Relaxed structures from a DFT study of these cases:
- MoCl5 adsorbed on a full inhibitor layer of (tert-butyl)(dimethylamino)dimethylsilane (bound by SiMe2(tBu)(NMe2) + H* → SiC6H15* + C2H7N; 2.1 per nm²) on amorphous SiO2 with 4.1 OH per nm²
- the reaction O-H* + MoCl5 → O-MoCl4* + HCl at a full inhibitor layer of (tert-butyl)(dimethylamino)dimethylsilane (bound by SiMe2(tBu)(NMe2) + H* → SiC6H15* + C2H7N; 2.1 per nm²) on amorphous SiO2 with 4.1 OH per nm²
- the reaction O-[C6H15Si]* + MoCl5 → O-MoCl4* + [C6H15Si]Cl at a full inhibitor layer of (tert-butyl)(dimethylamino)dimethylsilane (bound by SiMe2(tBu)(NMe2) + H* → SiC6H15* + C2H7N; 2.1 per nm²) on amorphous SiO2 with 4.1 OH per nm²
- MoCl5 adsorbed on a full inhibitor layer of (tert-butyl)(dimethylamino)dimethylsilane (bound by SiMe2(tBu)(NMe2) + H* → SiC6H15* + C2H7N; 2.1 per nm²), less one molecule per cell, on amorphous SiO2 with 4.1 OH per nm²
- the reaction O-H* + MoCl5 → O-MoCl4* + HCl at a full inhibitor layer of (tert-butyl)(dimethylamino)dimethylsilane (bound by SiMe2(tBu)(NMe2) + H* → SiC6H15* + C2H7N; 2.1 per nm²), less one molecule per cell, on amorphous SiO2 with 4.1 OH per nm²
- the reaction O-[C6H15Si]* + MoCl5 → O-MoCl4* + [C6H15Si]Cl at a full inhibitor layer of (tert-butyl)(dimethylamino)dimethylsilane (bound by SiMe2(tBu)(NMe2) + H* → SiC6H15* + C2H7N; 2.1 per nm²), less one molecule per cell, on amorphous SiO2 with 4.1 OH per nm²

They can include metastable forms and reference structures, such as a clean host or a free molecule. Learned potentials proposed many of the starting structures, and made any amorphous part.

A slab (C12Cl5H40MoO60Si31, net moment 1 μB), relaxed in r2SCAN+rVV10 with the first 34 atoms held:
149
Lattice="12.0481 0 0 -0.1842 12.0409 0 0 0 27.5" pbc="T T F"
H 6.495 8.504 6
H 1.397 2.37 6.221
H 5.891 4.253 6.189
H 11.44 11.547 6.235
O 0.269 11.591 6.618
O 0.771 2.226 6.933
O 8.161 3.645 7.092
H 10.633 4.226 7.212
Si 6.606 3.958 7.436
Si 6.571 8.685 7.449
Si 0.771 0.764 7.654
O 7.192 10.182 7.743
H 2.94 4.14 7.884
Si 9.444 3.98 8.027
O 5.941 2.668 8.148
O 7.549 7.546 8.092
O 5.076 8.57 8.086
O 2.237 0.405 8.21
O 6.488 5.182 8.481
O 9.145 0.083 8.704
O 11.695 0.874 8.784
O 9.067 5.368 8.81
O 3.884 10.753 8.875
O 9.703 2.679 8.951
Si 7.654 6.183 8.968
Si 7.948 10.878 9
Si 3.326 0.06 9.347
Si 10.2 1.178 9.301
Si 4.285 9.267 9.312
O 8.806 9.659 9.647
O 2.968 8.441 9.835
O 6.863 11.426 10.101
O 5.329 9.28 10.562
O 2.308 11.819 10.685
Si 3.017 4.297 9.328
O 3.018 5.893 9.453
O 4.47 1.164 9.661
Si 5.365 2.513 9.669
O 4.386 3.747 9.989
O 1.807 3.598 10.152
O 7.301 6.428 10.528
Si 2.848 7.018 10.568
O 6.521 2.611 10.821
O 10.328 1.091 10.906
Si 9.195 9.469 11.218
O 1.403 6.784 11.265
O 11.721 3.268 11.527
O 10.671 10.005 11.523
O 4.132 7.024 11.574
Si 1.287 3.317 11.663
O 8.995 7.951 11.706
Si 7.101 11.468 11.707
O 9.029 3.167 11.781
Si 10.447 2.36 11.917
Si 4.955 8.398 11.906
Si 7.6 2.424 12.02
Si 7.645 7.085 11.957
Si 1.991 0.288 12.131
O 7.926 0.846 12.096
O 8.175 10.352 12.093
O 1.95 1.924 12.212
O 0.308 11.815 12.351
O 6.396 7.993 12.502
O 1.67 4.578 12.641
Si 1.154 6.128 12.735
O 5.84 11.258 12.703
O 3.951 9.253 12.837
Si 11.405 10.61 12.829
O 7.912 6.02 13.135
O 11.686 6.177 13.315
O 2.725 11.619 13.271
O 10.726 1.857 13.415
O 0.234 9.365 13.374
O 7.131 2.77 13.541
O 1.941 7.179 13.706
Si 3.343 10.267 13.94
O 10.376 11.284 13.907
Si 5.951 11.206 14.345
Si 1.149 8.459 14.362
Si 10.355 0.75 14.533
Si 8.26 6.357 14.696
O 9.677 7.154 14.721
Si 11.186 6.597 14.831
O 7.089 10.148 14.796
O 6.304 0.654 14.906
O 8.816 1.078 14.943
Si 7.389 1.838 14.867
H 1.861 2.236 14.886
O 2.287 9.474 14.884
O 4.539 10.694 14.921
H 6.964 8.148 15.105
H 7.878 10.418 15.286
O 7.123 7.246 15.427
O 0.118 7.776 15.41
H 4.536 4.257 15.468
O 8.537 4.996 15.522
H 0.846 3.498 15.601
H 7.881 4.303 15.717
O 11.259 0.915 15.83
C 1.474 2.634 15.829
O 11.277 5.336 15.835
H 10.432 4.868 15.928
H 1.924 11.588 16.14
O 7.125 2.779 16.154
H 4.225 1.339 16.376
H 2.33 2.988 16.406
H 5.516 5.402 16.383
C 4.897 4.506 16.47
Si 0.519 1.334 16.755
C 1.333 11.828 17.023
H 4.023 4.768 17.072
Cl 9.265 10.316 17.106
Si 5.822 3.063 17.195
H 0.681 10.974 17.226
C 4.741 1.554 17.313
H 10.134 2.865 17.523
H 5.308 0.662 17.588
H 11.461 4.016 17.77
Cl 6.219 9.564 17.857
H 2.03 11.925 17.858
H 3.981 1.72 18.082
H 8.407 4.354 18.074
C 10.955 3.147 18.192
Cl 9.479 7.279 18.162
H 7.082 5.5 18.303
C 11.922 1.981 18.41
H 10.335 0.495 18.557
H 8.09 1.871 18.718
C 7.568 4.614 18.72
Mo 8.199 8.996 18.724
H 1.593 3.284 18.784
C 6.583 3.452 18.875
C 11.184 0.858 19.142
H 10.508 3.449 19.147
C 1.052 2.464 19.265
H 11.831 0.002 19.351
C 7.32 2.219 19.412
H 1.763 1.659 19.475
H 4.956 4.765 19.521
H 6.635 1.389 19.604
H 7.976 4.896 19.7
C 5.476 3.862 19.853
H 4.733 3.072 19.993
H 10.795 1.223 20.1
H 0.688 2.836 20.23
Cl 7.119 7.754 20.333
Cl 8.91 10.404 20.299
H 7.817 2.461 20.359
H 5.91 4.081 20.835

A slab (C12Cl5H40MoO60Si31, net moment 1 μB), relaxed in r2SCAN+rVV10 with the first 34 atoms held:
149
Lattice="12.0481 0 0 -0.1842 12.0409 0 0 0 27.5" pbc="T T F"
H 6.495 8.504 6
H 1.397 2.37 6.221
H 5.891 4.253 6.189
H 11.44 11.547 6.235
O 0.269 11.591 6.618
O 0.771 2.226 6.933
O 8.161 3.645 7.092
H 10.633 4.226 7.212
Si 6.606 3.958 7.436
Si 6.571 8.685 7.449
Si 0.771 0.764 7.654
O 7.192 10.182 7.743
H 2.94 4.14 7.884
Si 9.444 3.98 8.027
O 5.941 2.668 8.148
O 7.549 7.546 8.092
O 5.076 8.57 8.086
O 2.237 0.405 8.21
O 6.488 5.182 8.481
O 9.145 0.083 8.704
O 11.695 0.874 8.784
O 9.067 5.368 8.81
O 3.884 10.753 8.875
O 9.703 2.679 8.951
Si 7.654 6.183 8.968
Si 7.948 10.878 9
Si 3.326 0.06 9.347
Si 10.2 1.178 9.301
Si 4.285 9.267 9.312
O 8.806 9.659 9.647
O 2.968 8.441 9.835
O 6.863 11.426 10.101
O 5.329 9.28 10.562
O 2.308 11.819 10.685
Si 3.017 4.291 9.332
O 3.026 5.888 9.452
O 4.476 1.16 9.661
Si 5.37 2.511 9.668
O 4.386 3.74 9.993
O 1.807 3.597 10.162
O 7.29 6.438 10.518
Si 2.852 7.015 10.564
O 6.553 2.618 10.789
O 10.33 1.082 10.911
Si 9.183 9.473 11.221
O 1.403 6.772 11.255
O 10.654 10.013 11.533
O 11.738 3.225 11.569
O 4.134 7.024 11.573
Si 1.303 3.299 11.678
O 8.983 7.956 11.714
Si 7.085 11.49 11.701
O 9.06 3.149 11.831
Si 7.633 7.08 11.947
Si 4.956 8.398 11.906
Si 10.467 2.316 11.969
Si 7.607 2.434 12.011
Si 1.998 0.284 12.138
O 7.933 0.854 12.082
O 8.15 10.352 12.11
O 1.988 1.918 12.223
O 0.298 11.841 12.34
O 6.4 7.998 12.501
O 1.672 4.569 12.647
Si 1.148 6.112 12.72
O 5.816 11.306 12.683
O 3.966 9.259 12.835
Si 11.407 10.633 12.824
O 7.885 5.983 13.094
O 11.66 6.156 13.272
O 0.275 9.4 13.339
O 2.713 11.594 13.276
O 10.761 1.812 13.474
O 7.068 2.796 13.497
O 1.915 7.161 13.699
Si 3.354 10.257 13.95
O 10.354 11.272 13.905
H 7.89 10.211 14.226
Si 1.158 8.465 14.338
Si 5.925 11.252 14.33
Si 10.291 0.726 14.587
O 9.616 7.163 14.645
Si 8.221 6.314 14.657
Si 11.133 6.659 14.739
Si 7.318 1.889 14.844
H 4.58 4.037 14.793
O 7.097 10.222 14.779
O 6.226 0.709 14.88
O 8.738 1.114 14.864
O 2.327 9.422 14.877
O 4.545 10.697 14.93
H 6.948 8.094 15.21
O 0.045 7.819 15.33
O 8.595 4.947 15.434
O 7.066 7.153 15.398
H 5.34 5.411 15.614
H 7.968 4.263 15.753
C 4.763 4.497 15.769
H 10.286 4.947 15.84
O 11.172 5.392 15.796
H 0.111 10.289 15.849
O 11.064 0.803 15.982
O 7.063 2.852 16.117
H 9.197 10.25 16.062
H 4.108 1.443 16.208
H 3.793 4.792 16.178
Cl 1.191 3.442 16.336
H 1.433 11.268 16.494
C 0.505 10.754 16.75
Si 5.607 3.293 16.907
H 10.219 9.156 16.992
C 4.55 1.777 17.148
C 9.413 9.888 17.068
H 8.432 0.361 17.274
Cl 1.938 6.421 17.369
H 8.517 9.364 17.421
Si 11.285 11.954 17.353
H 0.744 9.958 17.457
H 5.11 0.94 17.57
Mo 0.173 4.94 17.727
H 3.733 2.017 17.833
H 6.494 6.051 17.796
Cl 10.363 3.553 17.984
H 7.938 5.04 17.961
C 9.779 11.028 18.023
C 8.584 11.966 18.217
H 0.976 1.591 18.298
C 6.97 5.281 18.406
Cl 10.955 6.703 18.437
C 6.088 4.037 18.569
H 7.739 11.415 18.65
C 0.205 0.93 18.694
H 4.216 5.178 18.738
H 9.008 0.746 18.897
H 7.763 2.682 18.918
H 11.562 1.526 19.286
C 4.796 4.44 19.297
H 11.046 9.786 19.319
H 0.699 0.22 19.364
C 6.836 2.991 19.404
H 7.173 5.716 19.392
C 10.159 10.422 19.383
H 4.149 3.582 19.493
H 6.231 2.099 19.583
Cl 1.066 4.278 19.678
H 9.337 9.795 19.749
H 10.346 11.192 20.134
H 5.047 4.886 20.266
H 7.1 3.413 20.38

A slab (C12Cl5H40MoO60Si31, net moment 1 μB), relaxed in r2SCAN+rVV10 with the first 34 atoms held:
149
Lattice="12.0481 0 0 -0.1842 12.0409 0 0 0 27.5" pbc="T T F"
H 6.495 8.504 6
H 1.397 2.37 6.221
H 5.891 4.253 6.189
H 11.44 11.547 6.235
O 0.269 11.591 6.618
O 0.771 2.226 6.933
O 8.161 3.645 7.092
H 10.633 4.226 7.212
Si 6.606 3.958 7.436
Si 6.571 8.685 7.449
Si 0.771 0.764 7.654
O 7.192 10.182 7.743
H 2.94 4.14 7.884
Si 9.444 3.98 8.027
O 5.941 2.668 8.148
O 7.549 7.546 8.092
O 5.076 8.57 8.086
O 2.237 0.405 8.21
O 6.488 5.182 8.481
O 9.145 0.083 8.704
O 11.695 0.874 8.784
O 9.067 5.368 8.81
O 3.884 10.753 8.875
O 9.703 2.679 8.951
Si 7.654 6.183 8.968
Si 7.948 10.878 9
Si 3.326 0.06 9.347
Si 10.2 1.178 9.301
Si 4.285 9.267 9.312
O 8.806 9.659 9.647
O 2.968 8.441 9.835
O 6.863 11.426 10.101
O 5.329 9.28 10.562
O 2.308 11.819 10.685
Si 3.02 4.291 9.332
O 3.034 5.889 9.449
O 4.477 1.159 9.661
Si 5.372 2.51 9.67
O 4.387 3.738 9.996
O 1.806 3.6 10.159
O 7.286 6.438 10.517
Si 2.854 7.014 10.562
O 6.549 2.612 10.8
O 10.328 1.081 10.91
O 1.404 6.771 11.247
Si 9.179 9.47 11.223
O 10.646 10.017 11.538
O 11.735 3.224 11.563
O 4.131 7.025 11.576
Si 1.3 3.3 11.674
O 8.981 7.952 11.714
Si 7.082 11.489 11.702
O 9.057 3.147 11.835
Si 7.63 7.077 11.947
Si 4.955 8.398 11.907
Si 10.465 2.316 11.968
Si 7.608 2.427 12.021
Si 1.994 0.286 12.136
O 7.941 0.847 12.085
O 8.14 10.343 12.112
O 1.987 1.921 12.221
O 0.292 11.847 12.333
O 6.398 7.996 12.502
O 1.664 4.571 12.645
Si 1.141 6.113 12.712
O 5.811 11.317 12.683
O 3.966 9.26 12.835
Si 11.408 10.636 12.825
O 7.879 5.974 13.091
O 11.65 6.162 13.253
O 0.284 9.404 13.326
O 2.705 11.594 13.277
O 10.761 1.811 13.472
O 7.078 2.778 13.514
O 1.908 7.162 13.692
Si 3.349 10.258 13.949
O 10.364 11.269 13.919
H 7.863 10.16 14.186
Si 1.153 8.466 14.332
Si 5.923 11.242 14.33
Si 10.31 0.727 14.595
O 9.604 7.162 14.636
Si 8.213 6.306 14.654
Si 11.123 6.66 14.722
H 4.607 3.997 14.8
O 7.081 10.184 14.754
O 6.251 0.688 14.903
O 8.759 1.108 14.894
Si 7.336 1.876 14.864
O 2.323 9.42 14.876
O 4.537 10.702 14.93
H 6.928 8.079 15.201
O 0.031 7.822 15.312
O 8.595 4.94 15.43
O 7.054 7.139 15.394
H 5.339 5.39 15.614
H 7.973 4.257 15.759
C 4.775 4.469 15.773
H 10.292 4.944 15.835
O 11.175 5.393 15.776
H -0.052 10.153 15.941
O 11.114 0.824 15.973
O 7.082 2.842 16.136
H 3.797 4.752 16.171
H 4.157 1.402 16.277
Cl 1.234 3.504 16.326
H 8.883 10.617 16.262
H 1.357 11.122 16.407
C 0.427 10.678 16.766
Si 5.63 3.291 16.93
H 9.927 9.383 16.983
C 4.592 1.769 17.208
C 9.211 10.179 17.205
Cl 1.966 6.48 17.348
Si 11.335 12.003 17.361
H 0.682 9.937 17.526
H 8.597 0.786 17.558
H 5.164 0.952 17.653
Mo 0.202 4.997 17.712
H 8.328 9.712 17.659
H 6.495 6.078 17.757
H 3.77 2.014 17.885
Cl 10.414 3.587 18.005
H 7.948 5.086 17.956
C 9.797 11.235 18.146
H 1.213 1.537 18.151
C 6.974 5.327 18.388
Cl 10.963 6.766 18.383
C 8.923 0.256 18.456
C 0.405 0.968 18.612
C 6.103 4.079 18.575
H 4.221 5.211 18.701
H 7.855 11.831 18.909
H 7.794 2.761 18.979
H 9.299 1.002 19.162
H 11.846 1.652 19.201
H 0.865 0.249 19.297
C 4.801 4.489 19.282
H 10.993 9.8 19.299
C 6.855 3.066 19.444
H 7.166 5.787 19.365
H 4.158 3.631 19.491
C 10.218 10.554 19.457
H 6.262 2.168 19.637
Cl 1.099 4.37 19.674
H 9.355 10.043 19.9
H 5.04 4.958 20.243
H 10.586 11.274 20.191
H 7.098 3.515 20.414

A slab (C12H40O60Si31), relaxed in r2SCAN+rVV10 with the first 34 atoms held:
143
Lattice="12.0481 0 0 -0.1842 12.0409 0 0 0 27.5" pbc="T T F"
H 6.495 8.504 6
H 1.397 2.37 6.221
H 5.891 4.253 6.189
H 11.44 11.547 6.235
O 0.269 11.591 6.618
O 0.771 2.226 6.933
O 8.161 3.645 7.092
H 10.633 4.226 7.212
Si 6.606 3.958 7.436
Si 6.571 8.685 7.449
Si 0.771 0.764 7.654
O 7.192 10.182 7.743
H 2.94 4.14 7.884
Si 9.444 3.98 8.027
O 5.941 2.668 8.148
O 7.549 7.546 8.092
O 5.076 8.57 8.086
O 2.237 0.405 8.21
O 6.488 5.182 8.481
O 9.145 0.083 8.704
O 11.695 0.874 8.784
O 9.067 5.368 8.81
O 3.884 10.753 8.875
O 9.703 2.679 8.951
Si 7.654 6.183 8.968
Si 7.948 10.878 9
Si 3.326 0.06 9.347
Si 10.2 1.178 9.301
Si 4.285 9.267 9.312
O 8.806 9.659 9.647
O 2.968 8.441 9.835
O 6.863 11.426 10.101
O 5.329 9.28 10.562
O 2.308 11.819 10.685
Si 3.017 4.296 9.33
O 3.021 5.893 9.452
O 4.471 1.163 9.661
Si 5.365 2.513 9.669
O 4.387 3.747 9.989
O 1.811 3.597 10.16
O 7.304 6.436 10.524
Si 2.852 7.017 10.569
O 6.528 2.611 10.813
O 10.332 1.089 10.905
Si 9.199 9.471 11.214
O 1.409 6.778 11.268
O 11.73 3.26 11.54
O 10.677 10.009 11.506
O 4.14 7.024 11.571
Si 1.297 3.314 11.674
O 8.999 7.958 11.711
Si 7.101 11.479 11.703
O 9.037 3.169 11.777
Si 10.451 2.356 11.921
Si 4.963 8.396 11.908
Si 7.604 2.433 12.016
Si 7.653 7.081 11.955
Si 2.003 0.285 12.139
O 7.933 0.852 12.088
O 8.177 10.356 12.103
O 1.961 1.92 12.221
O 0.318 11.814 12.374
O 6.407 7.991 12.502
O 1.678 4.576 12.649
Si 1.16 6.127 12.741
O 5.848 11.268 12.701
O 3.963 9.248 12.843
Si 11.404 10.608 12.821
O 7.935 5.999 13.108
O 11.694 6.175 13.32
O 2.75 11.615 13.271
O 10.719 1.841 13.416
O 0.224 9.363 13.374
O 7.125 2.782 13.529
O 1.946 7.186 13.705
Si 3.36 10.262 13.948
O 10.325 11.262 13.868
Si 5.956 11.223 14.347
Si 1.148 8.462 14.362
H 7.99 10.284 14.417
Si 10.322 0.728 14.518
Si 8.282 6.294 14.68
O 9.677 7.132 14.722
Si 11.193 6.59 14.841
O 7.129 10.217 14.848
O 6.254 0.69 14.879
O 8.786 1.074 14.922
Si 7.366 1.852 14.861
O 2.286 9.481 14.88
O 4.565 10.671 14.932
H 1.883 2.237 15.122
H 4.528 4.064 15.147
H 6.972 8.048 15.219
O 8.605 4.906 15.438
O 7.107 7.114 15.424
O 0.118 7.78 15.408
H 0.757 3.452 15.749
H 7.941 4.249 15.718
O 11.237 0.825 15.808
O 11.303 5.332 15.843
H 10.463 4.856 15.944
C 1.392 2.608 16.027
H 5.391 5.369 15.969
C 4.812 4.456 16.128
O 7.119 2.793 16.152
H 1.852 11.546 16.217
H 4.225 1.325 16.45
H 3.889 4.739 16.64
H 2.175 2.985 16.689
Si 0.413 1.251 16.84
Si 5.756 3.176 17.09
C 1.274 11.778 17.112
H 0.664 10.902 17.343
C 4.742 1.637 17.358
H 10.015 2.854 17.447
H 5.357 0.798 17.693
H 11.387 3.896 17.869
H 6.981 5.794 17.948
H 1.989 11.917 17.925
H 8.308 4.632 18.024
H 3.986 1.823 18.126
C 10.787 3.046 18.2
H 9.977 0.404 18.269
C 11.647 1.803 18.449
C 7.403 4.971 18.53
C 6.403 3.827 18.736
H 7.901 2.243 18.929
C 10.757 0.675 18.984
H 1.347 2.931 19.145
H 10.274 3.34 19.123
H 4.729 5.201 19.064
H 11.149 11.815 19.212
C 0.677 2.137 19.488
C 7.086 2.689 19.504
H 7.706 5.375 19.503
C 5.212 4.351 19.551
H 1.286 1.265 19.738
H 4.454 3.581 19.722
H 6.382 1.896 19.767
H 10.263 0.993 19.91
H 0.209 2.486 20.416
H 7.514 3.071 20.437
H 5.558 4.69 20.534

A slab (C12H40O60Si31), relaxed in r2SCAN+rVV10 with the first 34 atoms held:
143
Lattice="12.0481 0 0 -0.1842 12.0409 0 0 0 27.5" pbc="T T F"
H 6.495 8.504 6
H 1.397 2.37 6.221
H 5.891 4.253 6.189
H 11.44 11.547 6.235
O 0.269 11.591 6.618
O 0.771 2.226 6.933
O 8.161 3.645 7.092
H 10.633 4.226 7.212
Si 6.606 3.958 7.436
Si 6.571 8.685 7.449
Si 0.771 0.764 7.654
O 7.192 10.182 7.743
H 2.94 4.14 7.884
Si 9.444 3.98 8.027
O 5.941 2.668 8.148
O 7.549 7.546 8.092
O 5.076 8.57 8.086
O 2.237 0.405 8.21
O 6.488 5.182 8.481
O 9.145 0.083 8.704
O 11.695 0.874 8.784
O 9.067 5.368 8.81
O 3.884 10.753 8.875
O 9.703 2.679 8.951
Si 7.654 6.183 8.968
Si 7.948 10.878 9
Si 3.326 0.06 9.347
Si 10.2 1.178 9.301
Si 4.285 9.267 9.312
O 8.806 9.659 9.647
O 2.968 8.441 9.835
O 6.863 11.426 10.101
O 5.329 9.28 10.562
O 2.308 11.819 10.685
Si 3.017 4.296 9.33
O 3.022 5.892 9.454
O 4.472 1.162 9.66
Si 5.364 2.513 9.667
O 4.387 3.746 9.99
O 1.81 3.594 10.155
O 7.308 6.434 10.527
Si 2.852 7.018 10.57
O 6.532 2.612 10.804
O 10.336 1.093 10.905
Si 9.202 9.47 11.212
O 1.408 6.778 11.269
O 11.732 3.269 11.543
O 10.685 9.999 11.496
O 4.137 7.027 11.574
Si 1.3 3.314 11.671
O 9 7.96 11.714
Si 7.103 11.481 11.702
O 9.038 3.171 11.782
Si 10.455 2.36 11.921
Si 4.962 8.399 11.912
Si 7.604 2.435 12.009
Si 7.655 7.081 11.959
Si 2.006 0.283 12.141
O 7.935 0.855 12.084
O 8.18 10.357 12.102
O 1.955 1.917 12.217
O 0.326 11.796 12.377
O 6.407 7.99 12.504
O 1.699 4.574 12.643
Si 1.177 6.123 12.743
O 5.851 11.272 12.703
Si 11.402 10.597 12.816
O 3.964 9.251 12.852
O 7.952 6.009 13.117
O 11.72 6.148 13.345
O 2.76 11.622 13.27
O 10.728 1.839 13.414
O 0.2 9.349 13.398
O 7.104 2.786 13.515
O 1.963 7.196 13.696
O 10.304 11.263 13.835
Si 3.36 10.271 13.956
H 7.973 10.267 14.349
Si 5.955 11.228 14.349
Si 1.155 8.457 14.366
Si 10.305 0.722 14.498
Si 8.317 6.286 14.688
O 9.721 7.107 14.747
Si 7.351 1.863 14.848
O 7.143 10.234 14.843
O 6.246 0.695 14.885
O 8.772 1.087 14.896
Si 11.233 6.554 14.873
O 2.273 9.5 14.885
O 4.568 10.673 14.939
H 4.596 4.068 15.002
H 7.023 8.053 15.238
O 8.632 4.89 15.431
O 7.152 7.117 15.44
O 0.159 7.75 15.428
H 7.965 4.236 15.707
O 11.231 0.814 15.783
O 11.361 5.302 15.882
H 5.339 5.413 15.877
C 4.797 4.472 15.998
H 10.54 4.795 15.961
O 7.118 2.808 16.141
H 9.817 10.273 16.206
H 4.239 1.365 16.424
H 3.833 4.7 16.459
H 1.938 0.711 16.761
Si 5.736 3.24 17.029
H 11.253 9.616 16.992
H 1.295 11.065 16.973
C 10.263 10.039 17.175
C 4.724 1.711 17.336
C 1.352 0.029 17.382
H 8.642 0.141 17.374
Si 11.617 0.56 17.375
H 9.651 9.248 17.626
H 5.331 0.887 17.716
H -0.024 2.956 17.789
H 7.088 5.845 17.809
H 3.944 1.92 18.072
H 10.345 2.538 18.131
H 8.325 4.609 18.054
C 10.311 11.259 18.099
C 11.378 2.195 18.234
C 8.891 11.798 18.302
H 1.786 0.04 18.384
C 7.409 5.035 18.468
C 6.325 3.971 18.665
H 8.233 10.998 18.664
H 4.737 5.472 18.786
H 9.056 0.559 19.043
H 7.712 2.335 19.071
H 11.606 2.144 19.301
C 5.113 4.617 19.351
H 7.665 5.479 19.437
H 11.866 10.369 19.356
H 4.287 3.912 19.488
C 10.881 10.83 19.459
C 6.881 2.854 19.555
H 6.121 2.111 19.805
H 10.219 10.092 19.924
H 10.971 11.671 20.152
H 5.4 4.978 20.344
H 7.258 3.274 20.494

A slab (C12Cl5H40MoO60Si31, net moment 1 μB), relaxed in r2SCAN+rVV10 with the first 34 atoms held:
149
Lattice="12.0481 0 0 -0.1842 12.0409 0 0 0 27.5" pbc="T T F"
H 6.495 8.504 6
H 1.397 2.37 6.221
H 5.891 4.253 6.189
H 11.44 11.547 6.235
O 0.269 11.591 6.618
O 0.771 2.226 6.933
O 8.161 3.645 7.092
H 10.633 4.226 7.212
Si 6.606 3.958 7.436
Si 6.571 8.685 7.449
Si 0.771 0.764 7.654
O 7.192 10.182 7.743
H 2.94 4.14 7.884
Si 9.444 3.98 8.027
O 5.941 2.668 8.148
O 7.549 7.546 8.092
O 5.076 8.57 8.086
O 2.237 0.405 8.21
O 6.488 5.182 8.481
O 9.145 0.083 8.704
O 11.695 0.874 8.784
O 9.067 5.368 8.81
O 3.884 10.753 8.875
O 9.703 2.679 8.951
Si 7.654 6.183 8.968
Si 7.948 10.878 9
Si 3.326 0.06 9.347
Si 10.2 1.178 9.301
Si 4.285 9.267 9.312
O 8.806 9.659 9.647
O 2.968 8.441 9.835
O 6.863 11.426 10.101
O 5.329 9.28 10.562
O 2.308 11.819 10.685
Si 3.015 4.295 9.332
O 3.034 5.892 9.448
O 4.478 1.159 9.661
Si 5.368 2.511 9.667
O 4.38 3.736 9.994
O 1.797 3.618 10.165
O 7.317 6.436 10.529
Si 2.856 7.016 10.563
O 6.553 2.621 10.788
O 10.323 1.081 10.912
Si 9.193 9.477 11.215
O 1.407 6.781 11.251
O 10.668 10.033 11.476
O 11.738 3.218 11.58
O 4.136 7.023 11.573
Si 1.302 3.313 11.683
O 8.998 7.967 11.736
Si 7.086 11.478 11.699
O 9.059 3.14 11.84
Si 4.955 8.399 11.908
Si 10.468 2.308 11.979
Si 7.604 2.431 12.012
Si 7.649 7.084 11.963
Si 2.008 0.306 12.133
O 7.915 0.848 12.091
O 8.163 10.354 12.106
O 2.009 1.939 12.214
O 0.301 11.88 12.33
O 6.4 7.991 12.502
O 1.659 4.587 12.653
Si 1.14 6.132 12.718
O 5.816 11.26 12.67
O 3.947 9.251 12.833
Si 11.414 10.652 12.77
O 7.923 6.003 13.127
O 0.305 9.425 13.25
O 11.649 6.195 13.258
O 2.732 11.618 13.266
O 10.758 1.797 13.482
O 7.063 2.794 13.499
O 1.904 7.185 13.702
O 10.331 11.254 13.839
Si 3.346 10.27 13.94
Si 1.143 8.511 14.295
H 7.909 10.199 14.252
Si 5.926 11.21 14.316
Si 10.28 0.686 14.568
Si 8.217 6.298 14.706
O 6.224 0.673 14.841
Si 7.303 1.858 14.828
H 4.497 3.956 14.77
Si 11.201 6.641 14.773
O 9.654 7.032 14.803
O 7.098 10.186 14.776
O 8.733 1.105 14.857
O 2.283 9.482 14.87
O 4.548 10.665 14.925
H 6.969 8.115 15.214
O 0.015 7.92 15.289
O 7.071 7.173 15.411
O 8.412 4.883 15.495
H 5.356 5.29 15.56
H 7.686 4.23 15.651
C 4.719 4.419 15.736
O 11.55 5.404 15.765
H 9.355 10.078 15.858
O 11.052 0.666 15.961
H 4.073 1.312 16.13
O 6.996 2.8 16.108
H 3.776 4.784 16.144
H 9.357 4.314 16.48
Cl 1.425 3.321 16.608
H 0.399 9.986 16.574
H 1.405 11.436 16.713
Si 5.51 3.188 16.883
H 10.342 9.043 16.88
C 9.479 9.707 16.876
H 8.263 0.054 17.011
C 4.513 1.629 17.076
H 8.596 9.103 17.118
C 0.602 10.863 17.185
Cl 10.057 3.549 17.398
Si 11.136 11.91 17.416
H 5.121 0.804 17.454
Mo 0.168 5.084 17.478
Cl 1.945 6.48 17.454
H 3.695 1.801 17.778
H 6.138 5.983 17.859
C 9.646 10.843 17.887
H 7.672 5.119 18.007
C 8.357 11.666 17.975
H 0.977 10.501 18.145
Cl 10.813 6.766 18.29
H 7.528 11.026 18.302
H 0.397 1.772 18.508
C 6.683 5.245 18.452
C 5.923 3.919 18.57
H 8.629 0.443 18.695
H 3.946 4.865 18.734
C 11.671 1.061 18.794
H 7.715 2.715 18.916
H 10.803 1.614 19.15
C 4.592 4.185 19.295
H 10.863 9.663 19.284
C 9.929 10.228 19.267
C 6.753 2.921 19.388
H 6.838 5.67 19.45
H 6.23 1.971 19.524
H 4.032 3.267 19.484
H 9.126 9.529 19.528
H 0.01 0.481 19.637
Cl 0.36 4.27 19.59
H 9.97 10.989 20.05
H 4.794 4.651 20.265
H 6.954 3.332 20.384
